Relaxed surfaces of GaIrO4 (I41md)

Miller indices refer to the conventional cell with roughly a = 6.4 Å, c = 6.2 Å. A slab's termination, or an adsorbate's site, needn't be the most stable one. Unless it was free, the lattice is the bulk crystal's, which may come from another functional.

A (100) slab (6 Ga, 6 Ir and 24 O atoms), relaxed in RPBE:
36
Lattice="6.2497 0 0 0 6.4648 0 0 0 23.3285" pbc="T T F"
O 3.23 3.232 7.08
O 6.123 3.232 7.193
O 1.496 1.219 8.173
Ga 1.579 3.232 8.187
O 1.496 5.246 8.173
O 4.611 1.241 8.364
Ir 4.614 3.232 8.357
O 4.611 5.224 8.364
Ir 3.007 0 8.507
Ga 6.224 0 8.508
O 3.038 3.232 9.602
O 6.099 3.232 9.743
O 3.052 0 10.4
O 6.237 0 10.401
Ir 1.495 0 11.664
Ga 4.747 0 11.664
O 1.467 1.973 11.664
O 4.599 1.964 11.664
Ga 3.082 3.232 11.664
Ir 6.133 3.232 11.664
O 1.467 4.492 11.664
O 4.599 4.501 11.664
O 3.052 0 12.928
O 6.237 0 12.927
O 6.099 3.232 13.586
O 3.038 3.232 13.727
Ir 3.007 0 14.822
Ga 6.224 0 14.82
O 4.611 1.241 14.964
Ir 4.614 3.232 14.972
O 4.611 5.224 14.964
Ga 1.579 3.232 15.141
O 1.496 1.219 15.155
O 1.496 5.246 15.155
O 6.123 3.232 16.135
O 3.23 3.232 16.248

A (100) slab with O added as an adsorbate (6 Ga, 6 Ir and 25 O atoms), relaxed in RPBE with the first 22 atoms held:
37
Lattice="6.2497 0 0 0 6.4648 0 0 0 23.3285" pbc="T T F"
O 3.23 3.232 5.83
O 6.123 3.232 5.943
O 1.496 1.219 6.923
Ga 1.579 3.232 6.937
O 1.496 5.246 6.923
O 4.611 1.241 7.114
Ir 4.614 3.232 7.107
O 4.611 5.224 7.114
Ir 3.007 0 7.257
Ga 6.224 0 7.258
O 3.038 3.232 8.352
O 6.099 3.232 8.493
O 3.052 0 9.15
O 6.237 0 9.151
Ir 1.495 0 10.414
Ga 4.747 0 10.414
O 1.467 1.973 10.414
O 4.599 1.964 10.414
Ga 3.082 3.232 10.414
Ir 6.133 3.232 10.414
O 1.467 4.492 10.414
O 4.599 4.501 10.414
O 6.236 0 11.645
O 3.025 -0.001 11.76
O 6.097 3.233 12.316
O 3.076 3.232 12.465
Ga 0.01 0 13.52
O 4.666 1.234 13.678
Ir 4.661 3.232 13.688
O 4.666 5.23 13.679
Ir 3.062 -0.001 13.812
O 1.514 1.232 13.773
O 1.513 5.232 13.776
Ga 1.636 3.232 13.902
O 6.172 3.231 14.853
O 3.286 3.231 14.976
O 3.14 0 15.553

A (100) slab with CO added as an adsorbate (1 C, 6 Ga, 6 Ir and 25 O atoms), relaxed in RPBE with the first 22 atoms held:
38
Lattice="6.2497 0 0 0 6.4648 0 0 0 23.3285" pbc="T T F"
O 3.23 3.232 5.83
O 6.123 3.232 5.943
O 1.496 1.219 6.923
Ga 1.579 3.232 6.937
O 1.496 5.246 6.923
O 4.611 1.241 7.114
Ir 4.614 3.232 7.107
O 4.611 5.224 7.114
Ir 3.007 0 7.257
Ga 6.224 0 7.258
O 3.038 3.232 8.352
O 6.099 3.232 8.493
O 3.052 0 9.15
O 6.237 0 9.151
Ir 1.495 0 10.414
Ga 4.747 0 10.414
O 1.467 1.973 10.414
O 4.599 1.964 10.414
Ga 3.082 3.232 10.414
Ir 6.133 3.232 10.414
O 1.467 4.492 10.414
O 4.599 4.501 10.414
O 6.235 0 11.646
O 3.038 0 11.696
O 6.117 3.232 12.323
O 3.102 3.232 12.484
Ga 0.034 0 13.522
O 4.691 1.26 13.696
Ir 4.673 3.233 13.71
O 4.691 5.205 13.695
Ir 3.072 0 13.782
O 1.48 1.255 13.835
O 1.48 5.21 13.835
Ga 1.633 3.232 13.907
O 6.154 3.233 14.89
O 3.291 3.233 15.004
C 3.131 6.463 15.664
O 3.14 6.461 16.813

A (100) slab with CO added as an adsorbate (1 C, 6 Ga, 6 Ir and 25 O atoms), relaxed in RPBE with the first 22 atoms held:
38
Lattice="6.2497 0 0 0 6.4648 0 0 0 23.3285" pbc="T T F"
O 3.23 3.232 5.83
O 6.123 3.232 5.943
O 1.496 1.219 6.923
Ga 1.579 3.232 6.937
O 1.496 5.246 6.923
O 4.611 1.241 7.114
Ir 4.614 3.232 7.107
O 4.611 5.224 7.114
Ir 3.007 0 7.257
Ga 6.224 0 7.258
O 3.038 3.232 8.352
O 6.099 3.232 8.493
O 3.052 0 9.15
O 6.237 0 9.151
Ir 1.495 0 10.414
Ga 4.747 0 10.414
O 1.467 1.973 10.414
O 4.599 1.964 10.414
Ga 3.082 3.232 10.414
Ir 6.133 3.232 10.414
O 1.467 4.492 10.414
O 4.599 4.501 10.414
O 3.046 0 11.701
O 6.232 0 11.695
O 3.067 3.232 12.426
O 6.109 3.232 12.412
Ga 1.493 3.232 13.397
Ir 3.015 0 13.619
Ga 6.229 0 13.59
O 4.588 1.252 13.798
Ir 4.582 3.232 13.829
O 4.588 5.213 13.798
O 1.462 1.297 13.93
O 1.462 5.167 13.93
O 3.516 3.232 15.492
O 5.725 3.232 15.496
C 4.639 3.232 16.322
O 4.62 3.232 17.522

A (100) slab with Cl added as an adsorbate (1 Cl, 6 Ga, 6 Ir and 24 O atoms), relaxed in RPBE with the first 22 atoms held:
37
Lattice="6.2497 0 0 0 6.4648 0 0 0 23.3285" pbc="T T F"
O 3.23 3.232 5.83
O 6.123 3.232 5.943
O 1.496 1.219 6.923
Ga 1.579 3.232 6.937
O 1.496 5.246 6.923
O 4.611 1.241 7.114
Ir 4.614 3.232 7.107
O 4.611 5.224 7.114
Ir 3.007 0 7.257
Ga 6.224 0 7.258
O 3.038 3.232 8.352
O 6.099 3.232 8.493
O 3.052 0 9.15
O 6.237 0 9.151
Ir 1.495 0 10.414
Ga 4.747 0 10.414
O 1.467 1.973 10.414
O 4.599 1.964 10.414
Ga 3.082 3.232 10.414
Ir 6.133 3.232 10.414
O 1.467 4.492 10.414
O 4.599 4.501 10.414
O 3.025 0 11.716
O 6.234 0 11.653
O 6.111 3.231 12.326
O 3.079 3.232 12.463
Ga 0.016 0 13.542
Ir 3.061 0 13.717
O 4.661 1.247 13.678
Ir 4.655 3.233 13.704
O 4.661 5.217 13.676
O 1.507 1.239 13.793
O 1.507 5.226 13.793
Ga 1.616 3.233 13.882
O 6.155 3.233 14.865
O 3.276 3.233 14.971
Cl 3.164 0.001 16.002
